Relaxed point defects in Cu3PS4 (Pmn21)

Each is one defect in a periodic cell, named by the atoms that it adds and removes. Nearby atoms may have rearranged, and its site needn't be the most stable one. Unless it was free, the lattice is the bulk crystal's, which may come from another functional.

One interstitial Cu atom (Cu61P20S80, charge +1), relaxed in r2SCAN:
161
Lattice="-14.4394 0 0 -7.2197 -6.2916 12.0769 -7.2197 12.5832 6.0385" pbc="T T T"
P -14.441 -1.104 3.026
P -7.212 -1.104 3.021
Cu -3.598 -0.954 3.004
Cu -10.817 -0.945 2.994
Cu -16.223 2.029 2.961
Cu -12.656 2.026 2.96
Cu -9.001 2.026 2.962
Cu -5.436 2.03 2.962
P -14.437 5.177 3.029
P -7.214 5.175 3.03
Cu -10.821 5.325 3.001
Cu -3.598 5.34 3.001
S -14.439 0.84 3.748
S -7.214 0.838 3.748
S -16.144 4.197 3.722
S -12.728 4.193 3.721
S -8.921 4.193 3.725
S -5.504 4.197 3.721
S -14.449 7.125 3.755
S -7.201 7.122 3.758
S -10.828 1.126 3.967
S -3.609 1.122 3.967
S -18.048 7.413 3.967
S -10.824 7.384 3.989
Cu -16.269 -2.044 5.978
Cu -12.619 -2.014 5.967
Cu -9.037 -2.011 5.962
Cu -5.407 -2.042 5.977
Cu -14.435 0.96 6.018
Cu -7.215 0.963 6.018
P -18.05 1.097 6.042
P -10.83 1.104 6.042
Cu -16.282 4.248 5.982
Cu -12.63 4.249 5.986
Cu -9.051 4.246 5.987
Cu -5.403 4.252 5.984
Cu -14.451 7.234 6.031
Cu -7.218 7.24 6.032
P -18.051 7.39 6.043
Cu -19.849 10.545 5.978
Cu -16.273 10.545 5.974
Cu -12.616 10.53 6.005
Cu -9.056 10.53 6.003
P -10.83 7.372 6.074
S -16.343 2.087 6.736
S -12.537 2.089 6.74
S -9.121 2.087 6.741
S -5.315 2.09 6.738
S -19.759 8.383 6.73
S -16.344 8.384 6.733
S -12.54 8.366 6.743
S -9.123 8.37 6.748
S -18.052 -0.852 6.752
S -10.827 -0.842 6.761
S -18.055 5.448 6.77
S -10.835 5.428 6.782
S -18.056 11.731 6.76
S -10.832 11.744 6.766
S -14.448 -1.116 6.982
S -7.214 -1.111 6.987
S -14.453 5.158 6.994
S -7.223 5.163 6.993
S -21.668 11.459 6.986
S -14.442 11.457 6.981
Cu -19.877 -4.265 8.996
Cu -16.225 -4.264 8.993
Cu -12.667 -4.233 8.986
Cu -9.003 -4.241 8.987
Cu -18.044 -0.982 9.019
Cu -10.818 -0.943 9.031
Cu -19.885 2.037 8.993
Cu -16.224 2.032 8.991
Cu -12.659 2.03 8.998
Cu -9.004 2.03 8.997
Cu -18.035 5.341 9.043
Cu -19.885 8.334 8.987
Cu -16.224 8.326 8.989
Cu -12.656 8.316 9.005
Cu -8.999 8.314 9.006
P -14.44 -1.101 9.055
P -7.213 -1.103 9.059
P -21.649 5.183 9.068
P -14.442 5.183 9.07
Cu -10.821 5.326 9.057
S -19.947 10.497 9.747
S -16.14 10.494 9.747
S -19.949 -2.101 9.753
S -16.141 -2.1 9.751
S -12.73 -2.076 9.755
S -8.922 -2.08 9.756
S -14.443 0.844 9.783
S -7.216 0.843 9.788
S -19.934 4.198 9.764
S -16.152 4.193 9.766
S -12.736 4.193 9.762
S -8.914 4.194 9.762
S -21.649 7.126 9.789
S -14.444 7.128 9.787
S -23.363 10.483 9.756
S -12.725 10.486 9.752
S -18.049 -5.17 10.002
S -10.834 -5.118 10.012
S -18.052 1.088 9.969
S -10.83 1.127 10.006
S -18.053 7.433 9.991
S -10.828 7.407 10.007
Cu -19.851 -2.06 12.013
Cu -16.248 -2.079 12.009
Cu -12.623 -2.036 12.018
Cu -9.058 -2.037 12.016
Cu -14.373 0.907 12.045
P -18.048 1.002 12.02
Cu -19.787 4.249 12.034
Cu -16.294 4.244 12.033
Cu -23.485 4.257 12.018
Cu -12.628 4.255 12.02
Cu -21.667 -5.345 12.053
Cu -14.434 -5.343 12.051
P -18.052 -5.201 12.079
P -10.831 -5.181 12.094
Cu -21.717 0.908 12.05
P -10.829 1.1 12.08
Cu -21.653 7.245 12.057
Cu -14.44 7.248 12.056
P -10.829 7.39 12.082
P -18.048 7.466 12.059
S -19.761 -4.217 12.776
S -16.34 -4.223 12.781
S -12.541 -4.198 12.779
S -9.121 -4.198 12.78
S -18.044 -0.9 12.796
S -10.834 -0.843 12.806
S -19.759 2.035 12.751
S -16.335 2.034 12.752
S -23.565 2.094 12.78
S -12.531 2.094 12.779
S -10.831 5.443 12.8
S -18.042 5.501 12.817
S -23.558 8.377 12.775
S -19.763 8.411 12.767
S -16.334 8.414 12.768
S -12.537 8.378 12.775
S -21.659 -1.139 13.028
S -14.449 -1.137 13.029
S -21.644 5.16 13.016
S -14.454 5.167 13.021
Cu -18.051 3.299 13.881
Cu -23.445 2.031 15.035
Cu -12.652 2.03 15.037
Cu -19.875 2.001 15.058
Cu -16.209 2 15.056
P -21.665 5.197 15.089
P -14.424 5.196 15.095
Cu -25.256 5.345 15.071
Cu -18.041 5.401 15.148
S -23.358 4.201 15.79
S -19.951 4.201 15.813
S -16.137 4.199 15.814
S -12.727 4.2 15.791
S -21.652 7.135 15.816
S -14.446 7.135 15.819

S in place of one P atom (Cu60P19S81, charge +1), loosely relaxed in r2SCAN:
160
Lattice="-14.4394 0 0 -7.2197 -6.2916 12.0769 -7.2197 12.5832 6.0385" pbc="T T T"
P -14.434 -1.108 3.014
P -7.215 -1.109 3.016
Cu -10.816 -0.953 2.994
Cu -3.597 -0.951 2.994
Cu -9 2.023 2.955
Cu -5.441 2.024 2.955
Cu -16.233 2.065 2.984
Cu -12.637 2.079 2.983
S -14.441 5.246 2.998
P -7.22 5.189 3.015
Cu -10.842 5.307 3.034
Cu -3.608 5.307 3.025
S -14.433 0.841 3.737
S -7.217 0.836 3.743
S -8.921 4.191 3.715
S -5.518 4.188 3.716
S -7.219 7.132 3.742
S -16.219 4.17 3.751
S -12.647 4.162 3.77
S -14.44 7.219 3.768
S -10.825 1.116 3.958
S -3.612 1.119 3.957
S -18.05 7.41 3.962
S -10.832 7.415 3.962
Cu -16.275 -2.042 5.973
Cu -12.625 -2.04 5.974
Cu -9.056 -2.039 5.97
Cu -5.406 -2.039 5.972
Cu -14.448 0.933 6.009
Cu -7.218 0.952 6.012
P -18.052 1.099 6.04
P -10.829 1.099 6.04
Cu -16.267 4.244 5.97
Cu -12.624 4.24 5.985
Cu -9.047 4.253 5.975
Cu -5.407 4.252 5.978
Cu -7.215 7.245 6.013
Cu -14.43 7.259 6.018
P -18.051 7.391 6.04
P -10.825 7.393 6.041
Cu -19.846 10.545 5.973
Cu -16.277 10.548 5.975
Cu -9.051 10.547 5.97
Cu -12.62 10.552 5.977
S -16.338 2.08 6.738
S -12.546 2.072 6.738
S -9.123 2.09 6.732
S -5.317 2.089 6.732
S -19.754 8.382 6.732
S -16.342 8.385 6.733
S -12.532 8.389 6.735
S -9.12 8.383 6.731
S -18.054 -0.846 6.757
S -10.833 -0.846 6.758
S -18.054 5.446 6.762
S -10.826 5.448 6.765
S -18.056 11.737 6.759
S -10.829 11.74 6.759
S -14.447 -1.133 6.982
S -7.227 -1.124 6.981
S -14.444 5.171 6.984
S -7.224 5.17 6.978
S -21.664 11.461 6.978
S -14.445 11.46 6.979
Cu -19.878 -4.264 8.994
Cu -16.227 -4.262 8.991
Cu -12.658 -4.259 8.992
Cu -9.004 -4.267 8.99
Cu -10.818 -0.952 9.031
Cu -18.033 -0.95 9.031
Cu -19.873 2.037 8.992
Cu -16.222 2.026 8.995
Cu -12.656 2.025 8.998
Cu -9.011 2.034 8.989
Cu -18.036 5.344 9.033
Cu -10.816 5.342 9.037
Cu -19.878 8.322 8.993
Cu -16.225 8.321 8.993
Cu -12.658 8.322 8.996
Cu -9.005 8.321 8.992
P -14.435 -1.108 9.058
P -7.215 -1.106 9.051
P -21.654 5.188 9.054
P -14.435 5.185 9.069
S -19.941 -2.095 9.74
S -8.926 -2.1 9.74
S -19.943 4.201 9.747
S -12.724 4.195 9.748
S -8.921 4.198 9.75
S -19.946 10.489 9.749
S -12.724 10.49 9.749
S -16.141 -2.097 9.753
S -12.725 -2.095 9.751
S -14.437 0.837 9.783
S -7.219 0.848 9.759
S -16.143 4.195 9.751
S -21.658 7.131 9.779
S -14.438 7.131 9.783
S -23.36 10.489 9.75
S -16.141 10.487 9.751
S -18.05 -5.17 10
S -10.831 -5.168 10
S -18.049 1.121 10.004
S -10.829 1.119 10.004
S -18.049 7.415 10
S -10.829 7.415 10
Cu -19.852 -2.032 12.001
Cu -16.28 -2.041 12.013
Cu -12.622 -2.038 12.014
Cu -9.033 -2.026 11.993
Cu -21.659 0.943 12.023
Cu -23.495 4.261 12.006
Cu -19.841 4.261 12.007
Cu -16.276 4.251 12.012
Cu -12.627 4.252 12.014
Cu -21.657 -5.333 12.057
Cu -14.436 -5.338 12.052
P -18.045 -5.193 12.076
P -10.831 -5.19 12.076
Cu -14.441 0.947 12.052
P -18.048 1.1 12.079
P -10.835 1.1 12.079
Cu -21.656 7.248 12.05
Cu -14.438 7.244 12.054
P -18.05 7.393 12.076
P -10.831 7.393 12.076
S -19.752 -4.205 12.775
S -16.34 -4.204 12.773
S -12.537 -4.202 12.771
S -9.124 -4.198 12.775
S -18.05 -0.842 12.813
S -10.835 -0.845 12.808
S -23.567 2.097 12.769
S -19.754 2.098 12.769
S -16.342 2.089 12.772
S -12.54 2.088 12.771
S -18.051 5.447 12.796
S -10.837 5.446 12.795
S -23.561 8.38 12.77
S -19.757 8.382 12.77
S -16.341 8.382 12.769
S -12.538 8.382 12.77
S -21.664 -1.107 12.903
S -14.447 -1.128 13.018
S -21.665 5.169 13.014
S -14.447 5.167 13.017
Cu -16.225 2.029 15.03
Cu -12.658 2.031 15.031
Cu -23.439 2.052 15.038
Cu -19.89 2.063 15.039
P -21.657 5.196 15.087
P -14.436 5.184 15.093
Cu -25.26 5.345 15.067
Cu -18.033 5.346 15.069
S -23.366 4.212 15.794
S -19.941 4.218 15.794
S -16.143 4.196 15.789
S -12.725 4.199 15.787
S -21.658 7.134 15.818
S -14.438 7.127 15.822
